Relaxed crystal structures

ZnSi2N2 (Cmc21), relaxed in r2SCAN:
{"group": "Cmc2_1", "cell": {"a": 12.285, "b": 5.569, "c": 4.88}, "sites": [["Si", "8b", 0.1945, 0.1458, 0.2815], ["N", "8b", 0.2348, 0.1217, 0.623], ["Zn", "4a", 0, 0.1626, 0.2557]]}

ZnB6N6 (Pmm2), relaxed in r2SCAN:
{"group": "Pmm2", "cell": {"a": 2.5, "b": 13.35, "c": 8.663}, "sites": [["Zn", "1a", 0, 0, 0.992], ["Zn", "1c", 0.5, 0, 0.2801], ["N", "2g", 0, 0.2413, 0.0209], ["N", "2h", 0.5, 0.242, 0.271], ["N", "2g", 0, 0.2429, 0.521], ["N", "2h", 0.5, 0.2425, 0.7708], ["B", "2g", 0, 0.2416, 0.1876], ["B", "2h", 0.5, 0.2424, 0.4379], ["B", "2g", 0, 0.2425, 0.6876], ["B", "2h", 0.5, 0.2413, 0.9372], ["B", "1b", 0, 0.5, 0.0212], ["B", "1d", 0.5, 0.5, 0.2712], ["B", "1b", 0, 0.5, 0.5212], ["B", "1d", 0.5, 0.5, 0.7711], ["N", "1b", 0, 0.5, 0.1878], ["N", "1d", 0.5, 0.5, 0.4378], ["N", "1b", 0, 0.5, 0.6878], ["N", "1d", 0.5, 0.5, 0.9378]]}

ZnB6N6 (P31m), relaxed in r2SCAN:
{"group": "P31m", "cell": {"a": 8.662, "c": 12.322}, "sites": [["Zn", "3c", 0.1726, 0, 0.272], ["Zn", "1a", 0, 0, 0.445], ["B", "1a", 0, 0, -0.0206], ["B", "2b", "1/3", "2/3", -0.0182], ["B", "3c", 0.5, 0, -0.0185], ["B", "6d", 0.1667, 0.3333, -0.0193], ["N", "3c", 0.1667, 0, -0.0206], ["N", "3c", 0.6667, 0, -0.019], ["N", "6d", 0.5, 0.1667, -0.0183], ["N", "1a", 0, 0, 0.7023], ["N", "2b", "1/3", "2/3", 0.7009], ["N", "3c", 0.5, 0, 0.701], ["N", "6d", 0.1667, 0.3334, 0.7014], ["B", "3c", 0.167, 0, 0.702], ["B", "3c", 0.6666, 0, 0.7013], ["B", "6d", 0.5001, 0.1667, 0.7011]]}

ZnB6N6 (P-62m), relaxed in r2SCAN:
{"group": "P-62m", "cell": {"a": 8.658, "c": 13.716}, "sites": [["Zn", "3f", 0.1994, 0, 0], ["Zn", "3f", 0.65, 0, 0], ["B", "2e", 0, 0, 0.2491], ["B", "4h", "1/3", "2/3", 0.2487], ["B", "6i", 0.4998, 0, 0.2488], ["B", "12l", 0.1668, 0.3336, 0.249], ["N", "6i", 0.1667, 0, 0.249], ["N", "6i", 0.6666, 0, 0.2491], ["N", "12l", 0.5, 0.1667, 0.2491], ["N", "1b", 0, 0, 0.5], ["N", "2d", "1/3", "2/3", 0.5], ["N", "3g", 0.5, 0, 0.5], ["N", "6k", 0.1667, 0.3333, 0.5], ["B", "3g", 0.1667, 0, 0.5], ["B", "3g", 0.6667, 0, 0.5], ["B", "6k", 0.5, 0.1667, 0.5]]}

ZnB6N6 (P-62m), relaxed in r2SCANh:
{"group": "P-62m", "cell": {"a": 8.641, "c": 13.809}, "sites": [["Zn", "3f", 0.1995, 0, 0], ["Zn", "3f", 0.6395, 0, 0], ["B", "2e", 0, 0, 0.2504], ["B", "4h", "1/3", "2/3", 0.2502], ["B", "6i", 0.4998, 0, 0.2503], ["B", "12l", 0.1668, 0.3336, 0.2504], ["N", "6i", 0.1667, 0, 0.2503], ["N", "6i", 0.6666, 0, 0.2504], ["N", "12l", 0.5, 0.1667, 0.2505], ["N", "1b", 0, 0, 0.5], ["N", "2d", "1/3", "2/3", 0.5], ["N", "3g", 0.5, 0, 0.5], ["N", "6k", 0.1667, 0.3333, 0.5], ["B", "3g", 0.1667, 0, 0.5], ["B", "3g", 0.6667, 0, 0.5], ["B", "6k", 0.5, 0.1667, 0.5]]}

Zn7B36N36 (Cm), relaxed in r2SCAN:
{"group": "Cm", "cell": {"a": 8.661, "b": 14.999, "c": 14.801, "beta": 90.29}, "sites": [["Zn", "2a", 0.4011, 0, 0.2043], ["Zn", "4b", 0.8752, 0.1322, 0.2017], ["Zn", "4b", 0.1543, 0.0894, 0.2167], ["Zn", "2a", 0.6833, 0, 0.2123], ["Zn", "2a", -0.0636, 0, 0.3067], ["B", "2a", 0.0051, 0, -0.0266], ["B", "2a", 0.5051, 0, -0.025], ["B", "4b", 0.255, 0.0834, -0.0257], ["B", "4b", 0.7551, 0.0834, -0.0256], ["B", "4b", 0.0052, 0.1667, -0.0259], ["B", "4b", 0.5052, 0.1667, -0.025], ["B", "4b", 0.2552, 0.25, -0.0254], ["N", "2a", 0.1717, 0, -0.0264], ["N", "2a", 0.6718, 0, -0.0255], ["N", "4b", 0.4218, 0.0833, -0.0248], ["N", "4b", 0.9218, 0.0833, -0.0264], ["N", "4b", 0.1718, 0.1667, -0.026], ["N", "4b", 0.6718, 0.1667, -0.0253], ["N", "4b", 0.4218, 0.25, -0.0254], ["B", "2a", 0.0015, 0, 0.5105], ["B", "2a", 0.5012, 0, 0.5079], ["B", "4b", 0.2513, 0.0834, 0.5088], ["B", "4b", 0.7511, 0.0834, 0.5092], ["B", "4b", 0.0014, 0.1668, 0.5089], ["B", "4b", 0.5012, 0.1667, 0.5077], ["B", "4b", 0.2513, 0.25, 0.508], ["N", "2a", 0.168, 0, 0.5103], ["N", "2a", 0.6679, 0, 0.5086], ["N", "4b", 0.4179, 0.0833, 0.5077], ["N", "4b", 0.9179, 0.0834, 0.5105], ["N", "4b", 0.1679, 0.1667, 0.5084], ["N", "4b", 0.6679, 0.1667, 0.5081], ["N", "4b", 0.4179, 0.25, 0.508], ["N", "2a", 0.0034, 0, 0.7416], ["N", "2a", 0.5034, 0, 0.7415], ["N", "4b", 0.2534, 0.0833, 0.7416], ["N", "4b", 0.7533, 0.0833, 0.7415], ["N", "4b", 0.0034, 0.1667, 0.7415], ["N", "4b", 0.5034, 0.1667, 0.7415], ["N", "4b", 0.2534, 0.25, 0.7415], ["B", "2a", 0.17, 0, 0.7415], ["B", "2a", 0.67, 0, 0.7415], ["B", "4b", 0.42, 0.0833, 0.7415], ["B", "4b", 0.92, 0.0833, 0.7415], ["B", "4b", 0.17, 0.1667, 0.7415], ["B", "4b", 0.67, 0.1667, 0.7415], ["B", "4b", 0.42, 0.25, 0.7415]]}

ZnB6N6 (P-1), relaxed in r2SCAN:
{"group": "P-1", "cell": {"a": 9.022, "b": 10.059, "c": 10.9, "alpha": 93.84, "beta": 97.32, "gamma": 95.83}, "sites": [["Zn", "2i", 0.1171, 0.0008, 0.368], ["Zn", "2i", 0.1579, 0.9988, 0.6249], ["Zn", "2i", 0.3672, 0.0001, 0.4957], ["B", "2i", 0.0029, 0.672, 0.6429], ["B", "2i", 0.0526, 0.3279, 0.9687], ["B", "2i", 0.0584, 0.6721, 0.2533], ["B", "2i", 0.1084, 0.3287, 0.5798], ["B", "2i", 0.1141, 0.6725, 0.8649], ["B", "2i", 0.1638, 0.328, 0.1907], ["B", "2i", 0.1697, 0.6731, 0.476], ["B", "2i", 0.2193, 0.3284, 0.8022], ["B", "2i", 0.2253, 0.6733, 0.087], ["B", "2i", 0.2749, 0.3275, 0.4128], ["B", "2i", 0.281, 0.6731, 0.6984], ["B", "2i", 0.3303, 0.327, 0.0241], ["B", "2i", 0.3364, 0.6736, 0.3092], ["B", "2i", 0.3862, 0.3277, 0.6354], ["B", "2i", 0.3921, 0.6737, 0.9205], ["B", "2i", 0.4414, 0.3267, 0.2461], ["B", "2i", 0.4476, 0.6741, 0.5318], ["B", "2i", 0.4969, 0.3267, 0.8575], ["N", "2i", 0.0158, 0.329, 0.2278], ["N", "2i", 0.0399, 0.6723, 0.3833], ["N", "2i", 0.0713, 0.3289, 0.8391], ["N", "2i", 0.0956, 0.6728, 0.9945], ["N", "2i", 0.1268, 0.3281, 0.4501], ["N", "2i", 0.151, 0.6725, 0.6057], ["N", "2i", 0.1823, 0.3276, 0.0611], ["N", "2i", 0.2067, 0.6729, 0.2167], ["N", "2i", 0.238, 0.3291, 0.6724], ["N", "2i", 0.2623, 0.6734, 0.8279], ["N", "2i", 0.2934, 0.3276, 0.2833], ["N", "2i", 0.3179, 0.6739, 0.439], ["N", "2i", 0.3489, 0.3272, 0.8944], ["N", "2i", 0.3735, 0.6738, 0.0501], ["N", "2i", 0.4044, 0.3269, 0.5055], ["N", "2i", 0.4289, 0.6732, 0.6612], ["N", "2i", 0.4599, 0.3264, 0.1166], ["N", "2i", 0.4844, 0.6729, 0.2722]]}

ZnB6N6 (Cm), relaxed in r2SCAN:
{"group": "Cm", "cell": {"a": 12.993, "b": 12.502, "c": 12.086, "beta": 91.48}, "sites": [["Zn", "2a", 0.2333, 0, 0.2683], ["Zn", "4b", 0.0396, 0.1018, 0.2605], ["Zn", "2a", 0.0895, 0, 0.4374], ["Zn", "2a", 0.8792, 0, 0.3747], ["B", "2a", -0.0007, 0, -0.0252], ["B", "2a", 0.3327, 0, -0.0242], ["B", "2a", 0.666, 0, -0.023], ["B", "4b", 0.166, 0.1, -0.0251], ["B", "4b", 0.4993, 0.1, -0.0233], ["B", "4b", 0.8326, 0.1, -0.0237], ["B", "4b", -0.0007, 0.2, -0.0241], ["B", "4b", 0.3326, 0.2, -0.0238], ["B", "4b", 0.666, 0.1999, -0.0234], ["N", "2a", 0.1104, 0, -0.0262], ["N", "2a", 0.4437, 0, -0.0235], ["N", "2a", 0.7771, 0, -0.0233], ["N", "4b", 0.2771, 0.1, -0.0248], ["N", "4b", 0.6104, 0.1, -0.0229], ["N", "4b", 0.9437, 0.1, -0.0247], ["N", "4b", 0.1104, 0.2, -0.024], ["N", "4b", 0.4437, 0.2, -0.0234], ["N", "4b", 0.7771, 0.2, -0.0234], ["N", "2a", -0.0073, 0, 0.6926], ["N", "2a", 0.326, 0, 0.6903], ["N", "2a", 0.6594, 0, 0.6902], ["N", "4b", 0.1594, 0.1, 0.6917], ["N", "4b", 0.4927, 0.1, 0.69], ["N", "4b", 0.826, 0.1, 0.6911], ["N", "4b", -0.0073, 0.2, 0.6907], ["N", "4b", 0.326, 0.2, 0.6904], ["N", "4b", 0.6594, 0.2, 0.6905], ["B", "2a", 0.1038, 0, 0.6925], ["B", "2a", 0.4372, 0, 0.6901], ["B", "2a", 0.7705, 0, 0.6907], ["B", "4b", 0.2706, 0.1, 0.6909], ["B", "4b", 0.6038, 0.1, 0.6902], ["B", "4b", 0.937, 0.1001, 0.6916], ["B", "4b", 0.1038, 0.2001, 0.691], ["B", "4b", 0.4371, 0.1999, 0.6903], ["B", "4b", 0.7705, 0.2, 0.6907]]}

ZnB6N6 (Cm), relaxed in r2SCAN:
{"group": "Cm", "cell": {"a": 8.659, "b": 14.982, "c": 13.704, "beta": 96.01}, "sites": [["Zn", "2a", 0.0069, 0, 0.2219], ["Zn", "4b", 0.6948, 0.1828, 0.2203], ["Zn", "4b", 1.0012, 0.1832, 0.2218], ["Zn", "2a", 0.6887, 0, 0.2197], ["B", "2a", -0.026, 0, -0.0275], ["B", "2a", 0.4738, 0, -0.0263], ["B", "4b", 0.224, 0.0833, -0.0268], ["B", "4b", 0.724, 0.0834, -0.0268], ["B", "4b", -0.0261, 0.1667, -0.0274], ["B", "4b", 0.4738, 0.1666, -0.0265], ["B", "4b", 0.224, 0.2499, -0.0269], ["N", "2a", 0.1405, 0, -0.0273], ["N", "2a", 0.6406, 0, -0.0266], ["N", "4b", 0.3906, 0.0833, -0.0264], ["N", "4b", 0.8905, 0.0833, -0.0276], ["N", "4b", 0.1405, 0.1666, -0.0274], ["N", "4b", 0.6406, 0.1667, -0.0265], ["N", "4b", 0.3905, 0.25, -0.0274], ["B", "2a", -0.1098, 0, 0.4682], ["B", "2a", 0.39, 0, 0.467], ["B", "4b", 0.1403, 0.0833, 0.4671], ["B", "4b", 0.64, 0.0833, 0.4679], ["B", "4b", -0.1099, 0.1667, 0.4676], ["B", "4b", 0.39, 0.1666, 0.4671], ["B", "4b", 0.1401, 0.2501, 0.4674], ["N", "2a", 0.0568, 0, 0.4677], ["N", "2a", 0.5568, 0, 0.4679], ["N", "4b", 0.3067, 0.0833, 0.467], ["N", "4b", 0.8068, 0.0833, 0.4683], ["N", "4b", 0.0567, 0.1667, 0.4672], ["N", "4b", 0.5568, 0.1666, 0.4677], ["N", "4b", 0.3068, 0.25, 0.4677], ["N", "2a", -0.0679, 0, 0.7202], ["N", "2a", 0.4321, 0, 0.7203], ["N", "4b", 0.1821, 0.0833, 0.7202], ["N", "4b", 0.6821, 0.0833, 0.7204], ["N", "4b", -0.0679, 0.1667, 0.7203], ["N", "4b", 0.4321, 0.1667, 0.7203], ["N", "4b", 0.1821, 0.25, 0.7203], ["B", "2a", 0.0988, 0, 0.7202], ["B", "2a", 0.5988, 0, 0.7203], ["B", "4b", 0.3488, 0.0833, 0.7203], ["B", "4b", 0.8488, 0.0833, 0.7203], ["B", "4b", 0.0988, 0.1667, 0.7203], ["B", "4b", 0.5988, 0.1667, 0.7203], ["B", "4b", 0.3488, 0.25, 0.7203]]}
